Relaxed structures from a DFT study of In on Si's site at the Lomer edge dislocation in Si (Fd-3m)

They can include metastable forms and reference structures, such as a clean host or a free molecule. Learned potentials proposed many of the starting structures, and made any amorphous part.

The defect in the dipole's cell (InSi559, charge -1), relaxed in r2SCAN:
560
Lattice="19.118 -19.3038 -1.9265 19.1181 19.3038 1.9234 0 0 15.3992" pbc="T T T"
Si 19.205 -17.246 -0.001
Si 21.22 -15.865 -0.002
Si 17.404 -15.828 0.005
Si 15.894 -11.68 -0.001
Si 19.631 -11.736 -0.001
Si 23.47 -11.732 -0.002
Si 12.126 -11.558 -0.001
Si 25.448 -10.367 -0.002
Si 10.193 -10.294 -0.001
Si 14.049 -10.294 -0.001
Si 17.783 -10.319 -0.001
Si 21.553 -10.342 -0.002
Si 8.273 -6.474 -0.001
Si 12.113 -6.474 -0.001
Si 15.824 -6.31 -0.001
Si 19.528 -6.193 -0.002
Si 23.399 -6.161 -0.002
Si 27.349 -6.052 0.025
Si 31.274 -6.053 0.025
Si 10.193 -5.24 -0.001
Si 6.491 -5.024 -0.001
Si 13.896 -5.024 -0.001
Si 17.574 -4.815 -0.002
Si 21.391 -4.804 -0.003
Si 25.289 -4.733 -0.007
Si 33.334 -4.734 -0.007
Si 9.002 -1.246 -0.001
Si 11.383 -1.246 0
Si 5.415 -0.765 0
Si 14.97 -0.764 -0.001
Si 1.549 -0.706 0.001
Si 18.838 -0.706 -0.001
Si 22.706 -0.661 -0.001
Si 35.918 -0.66 -0.002
Si 26.596 -0.509 0.007
Si 32.03 -0.508 0.008
Si 29.312 -4.645 0.089
Si 18.85 -18.591 1.923
Si 17.587 -14.477 1.928
Si 21.397 -14.495 1.923
Si 19.536 -13.101 1.925
Si 23.396 -13.135 1.922
Si 15.825 -12.993 1.924
Si 10.193 -9.013 1.924
Si 14.049 -9.01 1.924
Si 17.782 -8.983 1.924
Si 21.552 -8.952 1.923
Si 25.441 -8.947 1.933
Si 29.312 -8.927 1.926
Si 8.261 -7.749 1.924
Si 12.124 -7.748 1.924
Si 15.892 -7.623 1.924
Si 19.626 -7.561 1.923
Si 23.469 -7.567 1.922
Si 27.358 -7.5 1.931
Si 10.193 -3.994 1.924
Si 6.583 -3.723 1.925
Si 13.803 -3.723 1.924
Si 17.385 -3.459 1.923
Si 21.212 -3.433 1.922
Si 25.158 -3.339 1.92
Si 33.466 -3.34 1.92
Si 29.312 -3.136 1.942
Si 8.505 -2.479 1.924
Si 11.881 -2.48 1.924
Si 4.987 -2.099 1.925
Si 15.398 -2.098 1.923
Si 19.194 -2.052 1.923
Si 23.051 -2.017 1.921
Si 35.572 -2.017 1.92
Si 27.051 -1.892 1.911
Si 31.574 -1.892 1.911
Si 7.941 1.896 1.925
Si 12.445 1.896 1.924
Si 3.942 2.023 1.925
Si 16.445 2.023 1.924
Si 20.301 2.058 1.924
Si 24.081 2.117 1.935
Si 34.544 2.119 1.934
Si 27.625 2.477 1.916
Si 31 2.476 1.917
Si 10.193 3.112 1.924
Si 6.046 3.344 1.924
Si 14.34 3.343 1.924
Si 18.285 3.439 1.924
Si 22.103 3.474 1.93
Si 25.7 3.72 1.923
Si 32.924 3.721 1.923
Si 29.313 3.993 1.923
Si 8.258 7.486 1.925
Si 12.129 7.486 1.925
Si 16.034 7.571 1.924
Si 19.875 7.567 1.924
Si 23.611 7.623 1.923
Si 27.38 7.745 1.923
Si 10.193 8.93 1.924
Si 14.057 8.936 1.924
Si 17.952 8.96 1.924
Si 21.722 8.985 1.923
Si 25.456 9.008 1.923
Si 23.681 12.993 1.923
Si 16.107 13.142 1.925
Si 19.976 13.11 1.924
Si 18.114 14.5 1.923
Si 21.93 14.488 1.923
Si 19.199 -17.249 3.848
Si 21.215 -15.868 3.847
Si 17.391 -15.839 3.848
Si 15.893 -11.68 3.849
Si 19.632 -11.734 3.848
Si 12.126 -11.556 3.849
Si 10.193 -10.293 3.849
Si 14.049 -10.293 3.849
Si 17.782 -10.318 3.849
Si 21.553 -10.342 3.848
Si 8.272 -6.474 3.849
Si 12.114 -6.473 3.849
Si 15.825 -6.31 3.849
Si 19.53 -6.193 3.848
Si 23.397 -6.165 3.847
Si 27.351 -6.035 3.847
Si 31.273 -6.035 3.847
Si 10.193 -5.239 3.849
Si 6.49 -5.024 3.849
Si 13.896 -5.024 3.849
Si 17.577 -4.815 3.848
Si 21.394 -4.805 3.847
Si 25.288 -4.737 3.846
Si 33.336 -4.737 3.846
Si 9.002 -1.246 3.849
Si 11.384 -1.246 3.849
Si 5.411 -0.766 3.85
Si 14.974 -0.765 3.848
Si 1.541 -0.708 3.85
Si 18.846 -0.708 3.848
Si 22.72 -0.665 3.847
Si 35.904 -0.665 3.846
Si 26.662 -0.547 3.842
Si 31.963 -0.547 3.841
Si 7.546 0.544 3.849
Si 12.84 0.544 3.849
Si 3.604 0.668 3.849
Si 16.782 0.668 3.848
Si 20.655 0.712 3.847
Si 24.526 0.77 3.848
Si 34.099 0.771 3.846
Si 28.12 1.244 3.843
Si 30.504 1.243 3.845
Si 10.193 4.573 3.849
Si 6.171 4.742 3.849
Si 14.216 4.741 3.849
Si 18.108 4.809 3.849
Si 25.608 5.022 3.847
Si 33.015 5.023 3.847
Si 29.312 5.237 3.848
Si 8.231 6.037 3.849
Si 12.155 6.037 3.849
Si 16.108 6.168 3.849
Si 23.68 6.311 3.848
Si 27.391 6.471 3.849
Si 31.233 6.472 3.848
Si 21.723 10.321 3.848
Si 25.456 10.293 3.848
Si 17.953 10.35 3.849
Si 16.036 11.735 3.849
Si 19.879 11.742 3.849
Si 23.613 11.681 3.848
Si 22.119 15.844 3.848
Si 18.293 15.87 3.848
Si 20.311 17.252 3.848
Si 23.465 -11.738 3.851
Si 25.442 -10.378 3.853
Si 29.312 -4.562 3.864
Si 21.919 4.825 3.853
Si 19.97 6.202 3.851
Si 14.064 10.357 3.86
Si 12.147 11.803 3.858
Si 18.85 -18.591 5.773
Si 17.586 -14.478 5.768
Si 21.393 -14.499 5.772
Si 19.535 -13.102 5.77
Si 23.391 -13.142 5.772
Si 15.825 -12.993 5.773
Si 10.193 -9.013 5.774
Si 14.049 -9.009 5.774
Si 17.783 -8.983 5.773
Si 21.552 -8.953 5.773
Si 25.448 -8.936 5.772
Si 29.312 -8.924 5.773
Si 8.261 -7.748 5.774
Si 12.125 -7.748 5.774
Si 15.893 -7.622 5.774
Si 19.627 -7.561 5.773
Si 23.469 -7.567 5.773
Si 27.372 -7.481 5.773
Si 10.193 -3.994 5.774
Si 6.582 -3.722 5.774
Si 13.804 -3.722 5.774
Si 17.388 -3.459 5.773
Si 21.215 -3.434 5.773
Si 25.163 -3.34 5.772
Si 33.461 -3.341 5.772
Si 29.313 -3.113 5.773
Si 8.504 -2.479 5.774
Si 11.881 -2.48 5.774
Si 4.986 -2.099 5.774
Si 15.4 -2.098 5.773
Si 19.197 -2.052 5.773
Si 23.056 -2.018 5.773
Si 35.568 -2.018 5.772
Si 27.058 -1.891 5.772
Si 31.567 -1.891 5.772
Si 7.939 1.894 5.774
Si 12.447 1.894 5.774
Si 3.938 2.021 5.774
Si 16.448 2.021 5.773
Si 20.306 2.055 5.772
Si 24.102 2.1 5.773
Si 34.523 2.101 5.771
Si 27.624 2.475 5.771
Si 31.001 2.474 5.772
Si 10.193 3.11 5.773
Si 6.044 3.342 5.773
Si 14.342 3.341 5.774
Si 18.29 3.436 5.773
Si 22.114 3.463 5.773
Si 25.702 3.721 5.772
Si 32.922 3.721 5.772
Si 29.313 3.99 5.772
Si 8.257 7.482 5.776
Si 12.13 7.482 5.776
Si 16.039 7.565 5.778
Si 19.874 7.569 5.774
Si 23.612 7.624 5.773
Si 27.38 7.747 5.773
Si 10.193 8.926 5.775
Si 14.063 8.926 5.779
Si 17.952 8.96 5.774
Si 21.723 8.985 5.773
Si 25.456 9.01 5.773
Si 23.679 12.994 5.773
Si 16.109 13.138 5.774
Si 19.974 13.11 5.774
Si 18.111 14.499 5.773
Si 21.927 14.488 5.773
Si 19.204 -17.247 7.698
Si 21.218 -15.867 7.698
Si 17.403 -15.829 7.691
Si 15.893 -11.681 7.698
Si 19.63 -11.737 7.697
Si 23.465 -11.739 7.693
Si 12.126 -11.558 7.698
Si 25.441 -10.378 7.692
Si 10.193 -10.294 7.699
Si 14.049 -10.294 7.698
Si 17.782 -10.319 7.698
Si 21.551 -10.344 7.697
Si 8.272 -6.474 7.699
Si 12.114 -6.473 7.699
Si 15.825 -6.31 7.698
Si 19.53 -6.193 7.698
Si 23.397 -6.165 7.698
Si 27.351 -6.035 7.698
Si 31.273 -6.035 7.698
Si 10.193 -5.239 7.699
Si 6.49 -5.024 7.699
Si 13.897 -5.024 7.698
Si 17.577 -4.815 7.698
Si 21.394 -4.805 7.698
Si 25.288 -4.737 7.698
Si 33.336 -4.737 7.699
Si 29.312 -4.562 7.682
Si 9.002 -1.246 7.699
Si 11.384 -1.246 7.699
Si 5.411 -0.766 7.699
Si 14.974 -0.765 7.698
Si 1.54 -0.709 7.699
Si 18.846 -0.709 7.698
Si 22.719 -0.665 7.698
Si 35.905 -0.665 7.697
Si 26.662 -0.547 7.703
Si 31.963 -0.547 7.703
Si 7.546 0.544 7.699
Si 12.84 0.544 7.699
Si 3.604 0.668 7.699
Si 16.782 0.668 7.698
Si 20.655 0.713 7.698
Si 24.526 0.77 7.698
Si 34.099 0.771 7.697
Si 28.12 1.244 7.699
Si 30.504 1.244 7.7
Si 10.193 4.57 7.699
Si 6.17 4.739 7.698
Si 14.217 4.739 7.699
Si 18.111 4.805 7.698
Si 21.92 4.825 7.693
Si 25.608 5.022 7.698
Si 33.015 5.023 7.697
Si 29.312 5.237 7.696
Si 8.231 6.033 7.699
Si 12.155 6.033 7.699
Si 16.113 6.161 7.698
Si 19.971 6.201 7.696
Si 23.68 6.31 7.697
Si 27.391 6.471 7.697
Si 31.232 6.472 7.696
Si 17.953 10.349 7.699
Si 21.722 10.321 7.698
Si 25.455 10.293 7.698
Si 14.057 10.368 7.699
Si 16.036 11.736 7.699
Si 19.878 11.742 7.698
Si 23.612 11.681 7.698
Si 12.133 11.823 7.699
Si 22.116 15.844 7.698
Si 18.29 15.87 7.698
Si 20.308 17.251 7.698
Si 18.859 -18.59 9.623
Si 17.585 -14.48 9.622
Si 21.397 -14.495 9.622
Si 19.535 -13.103 9.622
Si 23.396 -13.135 9.622
Si 15.826 -12.994 9.623
Si 10.193 -9.014 9.624
Si 14.049 -9.011 9.623
Si 17.782 -8.983 9.623
Si 21.551 -8.953 9.622
Si 25.441 -8.947 9.611
Si 29.312 -8.927 9.619
Si 8.262 -7.749 9.624
Si 12.124 -7.749 9.623
Si 15.892 -7.623 9.623
Si 19.625 -7.561 9.622
Si 23.469 -7.568 9.622
Si 27.358 -7.5 9.614
Si 10.193 -3.994 9.624
Si 6.583 -3.723 9.624
Si 13.803 -3.723 9.623
Si 17.385 -3.459 9.623
Si 21.212 -3.433 9.623
Si 25.158 -3.339 9.624
Si 33.467 -3.34 9.625
Si 29.312 -3.136 9.604
Si 8.505 -2.479 9.623
Si 11.881 -2.479 9.624
Si 4.987 -2.099 9.624
Si 15.398 -2.098 9.623
Si 19.194 -2.052 9.624
Si 23.051 -2.017 9.624
Si 35.572 -2.016 9.623
Si 27.05 -1.892 9.634
Si 31.574 -1.891 9.633
Si 7.94 1.895 9.624
Si 12.446 1.895 9.623
Si 3.941 2.022 9.624
Si 16.445 2.022 9.623
Si 20.301 2.057 9.622
Si 24.082 2.117 9.611
Si 34.543 2.118 9.609
Si 27.625 2.477 9.627
Si 31 2.477 9.628
Si 10.193 3.11 9.624
Si 6.045 3.343 9.624
Si 14.34 3.342 9.624
Si 18.286 3.437 9.624
Si 22.103 3.474 9.617
Si 25.7 3.72 9.622
Si 32.924 3.721 9.621
Si 29.313 3.993 9.621
Si 8.257 7.482 9.622
Si 12.13 7.482 9.622
Si 16.039 7.564 9.62
Si 19.876 7.565 9.623
Si 23.612 7.622 9.622
Si 27.38 7.745 9.622
Si 10.193 8.926 9.623
Si 14.063 8.925 9.618
Si 17.953 8.958 9.623
Si 21.723 8.984 9.622
Si 25.456 9.008 9.622
Si 23.68 12.994 9.623
Si 16.109 13.138 9.624
Si 19.974 13.11 9.623
Si 18.111 14.499 9.624
Si 21.927 14.488 9.623
Si 19.205 -17.246 11.548
Si 21.22 -15.865 11.548
Si 17.399 -15.834 11.548
Si 15.894 -11.681 11.548
Si 19.631 -11.736 11.548
Si 23.47 -11.732 11.547
Si 12.126 -11.559 11.548
Si 25.448 -10.367 11.547
Si 10.193 -10.295 11.548
Si 14.049 -10.295 11.548
Si 17.783 -10.319 11.548
Si 21.553 -10.343 11.547
Si 8.273 -6.474 11.548
Si 12.113 -6.474 11.548
Si 15.824 -6.311 11.548
Si 19.528 -6.193 11.547
Si 23.399 -6.161 11.546
Si 27.35 -6.052 11.52
Si 31.274 -6.052 11.52
Si 10.193 -5.24 11.548
Si 6.491 -5.024 11.549
Si 13.896 -5.024 11.548
Si 17.574 -4.815 11.548
Si 21.391 -4.804 11.548
Si 29.312 -4.644 11.458
Si 9.002 -1.246 11.548
Si 11.383 -1.246 11.549
Si 5.415 -0.765 11.549
Si 14.97 -0.764 11.548
Si 1.549 -0.707 11.549
Si 18.838 -0.706 11.547
Si 22.706 -0.661 11.547
Si 35.918 -0.66 11.546
Si 26.596 -0.509 11.537
Si 32.029 -0.508 11.536
Si 7.548 0.545 11.549
Si 12.837 0.545 11.549
Si 3.61 0.669 11.549
Si 16.776 0.67 11.548
Si 20.647 0.713 11.547
Si 24.497 0.795 11.529
Si 34.129 0.797 11.528
Si 28.116 1.233 11.547
Si 30.508 1.233 11.549
Si 10.193 4.573 11.548
Si 6.171 4.742 11.548
Si 14.215 4.741 11.549
Si 18.108 4.809 11.548
Si 21.921 4.822 11.547
Si 25.607 5.021 11.548
Si 33.017 5.021 11.547
Si 29.312 5.237 11.547
Si 8.232 6.037 11.549
Si 12.155 6.037 11.549
Si 16.108 6.168 11.549
Si 19.971 6.2 11.548
Si 23.679 6.31 11.547
Si 27.391 6.47 11.547
Si 31.233 6.471 11.546
Si 17.954 10.349 11.548
Si 21.723 10.32 11.547
Si 25.456 10.292 11.547
Si 14.064 10.356 11.538
Si 16.037 11.735 11.549
Si 19.879 11.742 11.548
Si 23.613 11.68 11.547
Si 12.147 11.803 11.541
Si 22.119 15.844 11.548
Si 18.293 15.87 11.549
Si 20.311 17.252 11.548
Si 25.289 -4.733 11.551
Si 33.334 -4.734 11.552
Si 18.859 -18.59 13.474
Si 17.586 -14.48 13.473
Si 21.398 -14.494 13.472
Si 19.536 -13.103 13.473
Si 23.397 -13.134 13.472
Si 15.826 -12.994 13.473
Si 10.193 -9.014 13.473
Si 14.049 -9.011 13.473
Si 17.783 -8.983 13.473
Si 21.554 -8.951 13.472
Si 25.454 -8.928 13.472
Si 29.312 -8.921 13.472
Si 8.261 -7.749 13.474
Si 12.125 -7.749 13.473
Si 15.892 -7.623 13.473
Si 19.627 -7.56 13.472
Si 23.471 -7.564 13.472
Si 27.378 -7.473 13.472
Si 10.193 -3.994 13.474
Si 6.587 -3.724 13.474
Si 13.799 -3.723 13.473
Si 17.374 -3.459 13.472
Si 21.186 -3.432 13.472
Si 25.11 -3.322 13.472
Si 33.516 -3.322 13.472
In 29.315 -3.002 13.473
Si 8.506 -2.479 13.473
Si 11.879 -2.48 13.474
Si 4.994 -2.098 13.474
Si 15.391 -2.097 13.473
Si 19.177 -2.051 13.473
Si 23.018 -2.022 13.472
Si 35.606 -2.021 13.472
Si 26.913 -1.808 13.472
Si 31.713 -1.807 13.472
Si 7.941 1.896 13.474
Si 12.445 1.896 13.474
Si 3.943 2.023 13.474
Si 16.444 2.023 13.473
Si 20.301 2.058 13.473
Si 24.089 2.109 13.473
Si 34.536 2.111 13.471
Si 27.626 2.474 13.471
Si 30.999 2.474 13.472
Si 10.193 3.112 13.474
Si 6.046 3.344 13.474
Si 14.34 3.343 13.474
Si 18.285 3.439 13.474
Si 22.108 3.469 13.473
Si 25.701 3.718 13.472
Si 32.923 3.719 13.472
Si 29.313 3.991 13.472
Si 8.258 7.486 13.473
Si 12.129 7.486 13.473
Si 16.034 7.571 13.474
Si 19.874 7.566 13.473
Si 23.611 7.623 13.472
Si 27.379 7.745 13.472
Si 10.193 8.93 13.474
Si 14.057 8.936 13.474
Si 17.952 8.959 13.474
Si 21.722 8.985 13.473
Si 25.456 9.008 13.472
Si 23.681 12.993 13.472
Si 16.107 13.142 13.473
Si 19.976 13.11 13.473
Si 18.114 14.5 13.474
Si 21.93 14.488 13.473
Si 7.548 0.545 15.399
Si 12.837 0.546 15.399
Si 3.61 0.67 15.4
Si 16.776 0.67 15.398
Si 20.646 0.714 15.398
Si 24.497 0.795 15.417
Si 34.129 0.797 15.415
Si 28.116 1.233 15.394
Si 30.508 1.233 15.396
Si 10.193 4.574 15.399
Si 6.171 4.742 15.399
Si 14.215 4.742 15.399
Si 18.107 4.809 15.398
Si 21.92 4.823 15.399
Si 25.607 5.021 15.397
Si 33.017 5.021 15.396
Si 29.312 5.237 15.397
Si 8.232 6.038 15.399
Si 12.155 6.038 15.399
Si 16.107 6.169 15.399
Si 19.97 6.2 15.399
Si 23.679 6.31 15.397
Si 27.391 6.47 15.397
Si 31.233 6.471 15.397
Si 21.722 10.321 15.397
Si 25.456 10.292 15.397
Si 14.051 10.375 15.399
Si 17.951 10.351 15.398
Si 16.034 11.739 15.399
Si 19.877 11.742 15.398
Si 23.613 11.68 15.397
Si 12.128 11.831 15.398
Si 22.13 15.844 15.398
Si 18.32 15.872 15.398
Si 20.327 17.253 15.398
